Relaxed surfaces of B2Ru3 (P-62m)

Miller indices refer to the conventional cell with roughly a = 4.9 Å, c = 18.4 Å. A slab's termination, or an adsorbate's site, needn't be the most stable one. Unless it was free, the lattice is the bulk crystal's, which may come from another functional.

A (0001) slab (14 B and 21 Ru atoms), relaxed in r2SCAN with the first 18 atoms held:
35
Lattice="4.891 0 0 -2.4455 4.2357 0 0 0 30.6611" pbc="T T F"
Ru 0 0 12.062
Ru 2.445 1.412 12.073
Ru 0 2.824 12.073
B 1.635 0 13.432
B -0.818 1.416 13.432
B 1.628 2.82 13.432
Ru 0 0 14.897
Ru 2.445 1.412 14.901
Ru 0 2.824 14.901
B 1.631 0 16.318
B -0.815 1.412 16.318
B 1.63 2.823 16.318
Ru 0 0 17.757
Ru 2.445 1.412 17.757
Ru 0 2.824 17.757
B 1.631 0 19.195
B -0.815 1.412 19.195
B 1.63 2.823 19.195
Ru 1.593 0 7.32
Ru -0.797 1.38 7.32
Ru 1.649 2.856 7.32
B 2.445 1.412 8.582
B 0 2.824 8.582
Ru 1.591 0 9.972
Ru -0.796 1.378 9.972
Ru 1.65 2.857 9.972
Ru 0 0 20.605
Ru 2.445 1.412 20.605
Ru 0 2.824 20.605
B 1.631 0 22.121
B -0.815 1.412 22.121
B 1.63 2.824 22.121
Ru 0 0 23.407
Ru 2.445 1.412 23.407
Ru 0 2.824 23.407

A (11-20) slab (70 B and 105 Ru atoms), relaxed in r2SCAN with the first 70 atoms held:
175
Lattice="8.4714 0 0 0 18.3285 0 0 0 25.0439" pbc="T T F"
B 2.824 0 10.497
B 5.648 0 10.497
Ru 0 3.47 10.497
Ru 2.824 3.481 10.497
Ru 5.648 3.481 10.497
Ru 0 6.304 10.497
Ru 2.824 6.308 10.497
Ru 5.648 6.308 10.497
Ru 0 9.164 10.497
Ru 2.824 9.164 10.497
Ru 5.648 9.164 10.497
Ru 0 12.024 10.497
Ru 2.824 12.02 10.497
Ru 5.648 12.02 10.497
Ru 2.824 14.848 10.497
Ru 5.648 14.848 10.497
Ru 0 14.859 10.497
Ru 0 1.382 12.101
Ru 2.847 1.382 12.141
Ru 5.624 1.382 12.141
B 0 4.839 12.133
B 2.82 4.839 12.125
B 5.652 4.839 12.125
B 0 7.726 12.128
B 2.823 7.726 12.128
B 5.648 7.726 12.128
B 0 10.603 12.128
B 2.823 10.603 12.128
B 5.648 10.603 12.128
B 0 13.489 12.133
B 2.82 13.489 12.125
B 5.652 13.489 12.125
Ru 0 16.946 12.101
Ru 2.847 16.946 12.141
Ru 5.624 16.946 12.141
B 1.412 0 12.943
B 7.059 0 12.943
Ru 1.412 3.481 12.943
Ru 4.236 3.47 12.943
Ru 7.059 3.481 12.943
Ru 1.412 6.308 12.943
Ru 4.236 6.304 12.943
Ru 7.059 6.308 12.943
Ru 1.412 9.164 12.943
Ru 4.236 9.164 12.943
Ru 7.059 9.164 12.943
Ru 1.412 12.02 12.943
Ru 4.236 12.024 12.943
Ru 7.059 12.02 12.943
Ru 1.412 14.848 12.943
Ru 7.059 14.848 12.943
Ru 4.236 14.859 12.943
Ru 4.236 1.382 14.546
Ru 4.236 16.946 14.546
Ru 1.389 1.382 14.587
Ru 7.083 1.382 14.587
B 1.416 4.839 14.571
B 4.236 4.839 14.578
B 7.055 4.839 14.571
B 1.412 7.726 14.573
B 4.236 7.726 14.574
B 7.059 7.726 14.573
B 1.412 10.603 14.573
B 4.236 10.603 14.574
B 7.059 10.603 14.573
B 1.416 13.489 14.571
B 4.236 13.489 14.578
B 7.055 13.489 14.571
Ru 1.389 16.946 14.587
Ru 7.083 16.946 14.587
B 0 7.72 7.346
B 2.822 7.727 7.347
B 5.649 7.727 7.347
B 0 10.609 7.346
B 2.822 10.601 7.347
B 5.649 10.601 7.347
Ru 0 1.425 7.367
B 0 4.789 7.38
B 2.831 4.834 7.355
B 5.64 4.834 7.355
B 0 13.54 7.38
B 2.831 13.495 7.355
B 5.64 13.495 7.355
Ru 0 16.904 7.367
Ru 2.895 1.23 7.511
Ru 5.576 1.23 7.511
Ru 2.895 17.098 7.511
Ru 5.576 17.098 7.511
Ru 1.444 3.53 8.047
Ru 4.236 3.54 8.039
Ru 7.027 3.53 8.047
Ru 1.412 6.331 7.99
Ru 4.236 6.339 7.987
Ru 7.059 6.331 7.99
Ru 1.41 9.164 7.986
Ru 4.236 9.164 7.99
Ru 7.062 9.164 7.986
Ru 1.412 11.998 7.99
Ru 4.236 11.99 7.987
Ru 7.059 11.998 7.99
Ru 1.444 14.799 8.047
Ru 4.236 14.788 8.039
Ru 7.027 14.799 8.047
B 1.255 0 8.098
B 7.216 0 8.098
Ru 1.363 1.374 9.725
Ru 4.236 1.364 9.681
Ru 7.108 1.374 9.725
B 1.417 4.846 9.678
B 4.236 4.84 9.686
B 7.055 4.846 9.678
B 1.411 7.724 9.667
B 4.236 7.729 9.672
B 7.06 7.724 9.667
B 1.411 10.604 9.667
B 4.236 10.599 9.672
B 7.06 10.604 9.667
B 1.417 13.482 9.678
B 4.236 13.489 9.686
B 7.055 13.482 9.678
Ru 1.363 16.955 9.725
Ru 4.236 16.965 9.681
Ru 7.108 16.955 9.725
B 2.829 0 15.31
B 5.642 0 15.31
Ru 0 3.481 15.394
Ru 2.813 3.497 15.398
Ru 5.658 3.497 15.398
Ru 0 6.304 15.403
Ru 2.823 6.307 15.4
Ru 5.648 6.307 15.4
Ru 0 9.164 15.398
Ru 2.825 9.164 15.401
Ru 5.647 9.164 15.401
Ru 0 12.025 15.403
Ru 2.823 12.021 15.4
Ru 5.648 12.021 15.4
Ru 0 14.848 15.394
Ru 2.813 14.831 15.398
Ru 5.658 14.831 15.398
Ru 0 1.345 16.889
Ru 2.865 1.372 16.932
Ru 5.607 1.372 16.932
Ru 0 16.984 16.889
Ru 2.865 16.957 16.932
Ru 5.607 16.957 16.932
B 0 4.852 17.14
B 2.796 4.859 17.125
B 5.675 4.859 17.125
B 0 7.735 17.11
B 2.826 7.729 17.113
B 5.645 7.729 17.113
B 0 10.594 17.11
B 2.826 10.6 17.113
B 5.645 10.6 17.113
B 0 13.476 17.14
B 2.796 13.47 17.125
B 5.675 13.47 17.125
B 1.446 0 17.512
B 7.025 0 17.512
Ru 1.411 3.418 17.719
Ru 4.236 3.419 17.684
Ru 7.06 3.418 17.719
Ru 1.411 14.91 17.719
Ru 4.236 14.909 17.684
Ru 7.06 14.91 17.719
Ru 1.41 6.302 17.781
Ru 4.236 6.286 17.779
Ru 7.061 6.302 17.781
Ru 1.414 9.164 17.783
Ru 4.236 9.164 17.778
Ru 7.058 9.164 17.783
Ru 1.41 12.026 17.781
Ru 4.236 12.043 17.779
Ru 7.061 12.026 17.781

A (11-21) slab (70 B and 105 Ru atoms), relaxed in r2SCAN with the first 67 atoms held:
175
Lattice="8.4714 0 0 4.2357 18.491 0 0 0 26.7103" pbc="T T F"
Ru 8.471 16.585 11.211
Ru 5.624 16.58 11.251
Ru 11.318 16.58 11.251
Ru 4.236 11.595 11.395
Ru 7.059 11.591 11.394
Ru 9.883 11.591 11.394
Ru 1.389 0.829 11.616
Ru 4.236 0.835 11.577
Ru 7.083 0.829 11.616
Ru 4.236 14.405 11.769
Ru 7.059 14.394 11.768
Ru 9.883 14.394 11.768
B 1.416 4.258 12.058
B 4.236 4.257 12.065
B 7.055 4.258 12.058
B 7.059 17.844 12.228
B 9.883 17.844 12.228
B 4.236 7.119 12.442
B 7.059 7.119 12.442
B 9.884 7.119 12.442
Ru 2.824 2.803 12.689
Ru 5.648 2.803 12.689
Ru 8.471 2.792 12.687
B 4.236 9.97 12.823
B 7.059 9.971 12.822
B 9.884 9.971 12.822
Ru 2.824 5.606 13.063
Ru 5.648 5.606 13.063
Ru 8.471 5.602 13.062
B 4.236 12.831 13.209
B 7.055 12.832 13.202
B 9.887 12.832 13.202
Ru 2.824 8.437 13.44
Ru 5.648 8.437 13.44
Ru 8.471 8.437 13.44
Ru 4.236 16.262 13.635
Ru 7.083 16.257 13.675
Ru 9.86 16.257 13.675
Ru 2.824 11.268 13.818
Ru 5.648 11.268 13.818
Ru 8.471 11.272 13.819
Ru 2.847 0.506 14.04
Ru 5.624 0.506 14.04
Ru 8.471 0.511 14.001
Ru 5.648 14.071 14.192
Ru 8.471 14.082 14.193
Ru 11.295 14.071 14.192
B 2.82 3.935 14.482
B 5.652 3.935 14.482
B 8.471 3.934 14.489
B 5.648 17.521 14.652
B 11.295 17.521 14.652
B 2.823 6.796 14.866
B 5.648 6.796 14.866
B 8.471 6.796 14.866
Ru 1.412 2.48 15.113
Ru 4.236 2.469 15.111
Ru 7.059 2.48 15.113
B 2.823 9.647 15.246
B 5.648 9.647 15.246
B 8.471 9.647 15.247
Ru 1.412 5.283 15.487
Ru 4.236 5.279 15.486
Ru 7.059 5.283 15.487
B 5.652 12.509 15.626
B 8.471 12.508 15.633
B 11.291 12.509 15.626
B 4.236 4.738 7.479
B 1.42 4.763 7.454
B 7.051 4.763 7.454
B 4.236 7.751 7.681
B 7.059 7.752 7.688
B 9.883 7.752 7.688
Ru 2.818 3.408 7.962
Ru 5.654 3.408 7.962
Ru 8.471 3.446 7.955
Ru 2.826 6.283 8.127
Ru 5.646 6.283 8.127
Ru 8.471 6.291 8.124
B 4.236 10.613 8.071
B 7.058 10.608 8.072
B 9.885 10.608 8.072
Ru 2.825 9.095 8.51
Ru 5.646 9.095 8.51
Ru 8.471 9.097 8.514
B 4.236 13.505 8.49
B 7.06 13.465 8.474
B 9.883 13.465 8.474
Ru 2.825 11.902 8.902
Ru 5.646 11.902 8.902
Ru 8.471 11.895 8.899
Ru 4.236 16.899 8.969
Ru 7.144 16.972 9.048
Ru 9.799 16.972 9.048
Ru 8.471 1.141 9.245
Ru 2.916 1.035 9.313
Ru 5.556 1.035 9.313
Ru 5.671 14.672 9.325
Ru 8.471 14.655 9.321
Ru 11.272 14.672 9.325
B 2.821 4.586 9.631
B 5.65 4.586 9.631
B 8.471 4.572 9.648
B 5.619 18.179 9.807
B 11.324 18.179 9.807
B 2.824 7.436 9.97
B 5.647 7.436 9.97
B 8.471 7.432 9.968
Ru 1.428 3.113 10.305
Ru 4.236 3.129 10.297
Ru 7.043 3.113 10.305
B 2.824 10.296 10.378
B 5.648 10.296 10.378
B 8.471 10.29 10.381
Ru 1.413 5.931 10.617
Ru 4.236 5.937 10.616
Ru 7.058 5.931 10.617
B 5.652 13.149 10.775
B 8.471 13.148 10.785
B 11.291 13.149 10.775
Ru 4.236 8.763 10.99
Ru 7.059 8.759 10.989
Ru 9.883 8.759 10.989
Ru 4.236 8.113 15.874
Ru 7.06 8.114 15.875
Ru 9.883 8.114 15.875
Ru 8.471 15.958 16.008
Ru 5.629 15.94 16.074
Ru 11.314 15.94 16.074
Ru 4.236 0.183 16.28
Ru 7.059 10.947 16.255
Ru 9.884 10.947 16.255
Ru 4.236 10.951 16.257
Ru 1.363 0.183 16.417
Ru 7.108 0.183 16.417
Ru 7.054 13.737 16.609
Ru 9.889 13.737 16.609
Ru 4.236 13.754 16.61
B 1.422 3.614 16.992
B 4.236 3.621 17.012
B 7.05 3.614 16.992
B 7.068 17.239 16.971
B 9.874 17.239 16.971
B 4.236 6.455 17.383
B 7.059 6.462 17.381
B 9.884 6.462 17.381
Ru 2.835 2.128 17.452
Ru 5.636 2.128 17.452
Ru 8.471 2.138 17.48
Ru 2.821 4.939 17.844
Ru 5.651 4.939 17.844
Ru 8.471 4.936 17.839
B 4.236 9.315 17.759
B 7.062 9.315 17.766
B 9.88 9.315 17.766
Ru 2.825 7.795 18.227
Ru 5.647 7.795 18.227
Ru 8.471 7.794 18.227
B 4.236 12.163 18.17
B 7.031 12.165 18.156
B 9.912 12.165 18.156
Ru 4.236 15.745 18.346
Ru 7.097 15.655 18.404
Ru 9.846 15.655 18.404
Ru 2.825 10.647 18.623
Ru 5.646 10.647 18.623
Ru 8.471 10.662 18.618
Ru 7.247 18.396 18.686
Ru 9.696 18.396 18.686
Ru 4.236 18.472 18.757
Ru 8.471 13.54 18.883
Ru 5.643 13.562 18.892
Ru 11.3 13.562 18.892
B 5.696 17.103 19.01
B 11.246 17.103 19.01

A (10-10) slab (42 B and 63 Ru atoms), relaxed in r2SCAN with the first 35 atoms held:
105
Lattice="4.891 0 0 0 18.3285 0 0 0 25.7384" pbc="T T F"
Ru 4.049 1.382 11.446
Ru 2.445 3.47 11.446
B 4.081 4.839 11.446
Ru 2.445 6.304 11.446
B 4.076 7.726 11.446
Ru 2.445 9.164 11.446
B 4.076 10.603 11.446
Ru 2.445 12.024 11.446
B 4.081 13.489 11.446
Ru 2.445 14.859 11.446
Ru 4.049 16.946 11.446
Ru 1.644 1.382 12.834
Ru 1.644 16.946 12.834
B 0 0 12.858
Ru 0 3.481 12.858
B 1.628 4.839 12.862
Ru 0 6.308 12.858
B 1.63 7.726 12.858
Ru 0 9.164 12.858
B 1.63 10.603 12.858
Ru 0 12.02 12.858
B 1.628 13.489 12.862
Ru 0 14.848 12.858
B 2.445 0 14.269
Ru 4.089 1.382 14.293
Ru 2.445 3.481 14.269
B 4.073 4.839 14.265
Ru 2.445 6.308 14.269
B 4.076 7.726 14.269
Ru 2.445 9.164 14.269
B 4.076 10.603 14.269
Ru 2.445 12.02 14.269
B 4.073 13.489 14.265
Ru 2.445 14.848 14.269
Ru 4.089 16.946 14.293
Ru 0.016 6.271 7.171
Ru 0.02 9.164 7.182
Ru 0.016 12.058 7.171
Ru 4.875 3.358 7.279
Ru 4.875 14.971 7.279
B 1.415 7.711 7.429
B 1.415 10.617 7.429
Ru 1.512 1.233 7.459
B 1.379 4.789 7.464
B 1.379 13.539 7.464
Ru 1.512 17.095 7.459
B 4.104 4.825 8.526
B 4.101 7.718 8.509
B 4.101 10.61 8.509
B 4.104 13.504 8.526
Ru 2.467 3.481 8.634
Ru 2.456 6.309 8.601
Ru 2.458 9.164 8.595
Ru 2.456 12.02 8.601
Ru 2.467 14.847 8.634
Ru 4.079 1.326 8.696
Ru 4.079 17.003 8.696
B 2.497 0 8.792
Ru 0.001 3.487 10.024
B 1.624 4.848 10.016
Ru 4.884 6.309 9.999
B 1.626 7.724 10.013
Ru 4.884 9.164 9.997
B 1.626 10.605 10.013
Ru 4.884 12.02 9.999
B 1.624 13.481 10.016
Ru 0.001 14.841 10.024
B 0.054 0 10.116
Ru 1.663 1.377 10.137
Ru 1.663 16.952 10.137
Ru 1.594 1.389 15.688
Ru 4.885 3.495 15.664
B 1.627 4.865 15.681
Ru 4.887 6.321 15.71
B 1.63 7.734 15.706
Ru 4.885 9.164 15.72
B 1.63 10.595 15.706
Ru 4.887 12.008 15.71
B 1.627 13.463 15.681
Ru 4.885 14.834 15.664
Ru 1.594 16.94 15.688
Ru 4.077 1.364 16.946
Ru 4.077 16.964 16.946
B 2.514 0 17.11
Ru 2.487 3.543 17.068
Ru 2.461 6.324 17.114
Ru 2.463 9.164 17.126
Ru 2.461 12.004 17.114
Ru 2.487 14.785 17.068
B 4.114 4.878 17.161
B 4.108 7.726 17.215
B 4.108 10.603 17.215
B 4.114 13.451 17.161
B 0.699 0 17.398
B 1.426 7.72 18.298
B 1.426 10.609 18.298
Ru 1.696 1.46 18.38
Ru 0.023 3.437 18.379
B 1.486 4.808 18.376
B 1.486 13.52 18.376
Ru 0.023 14.891 18.379
Ru 1.696 16.868 18.38
Ru 0.037 6.272 18.535
Ru 0.027 9.164 18.547
Ru 0.037 12.057 18.535
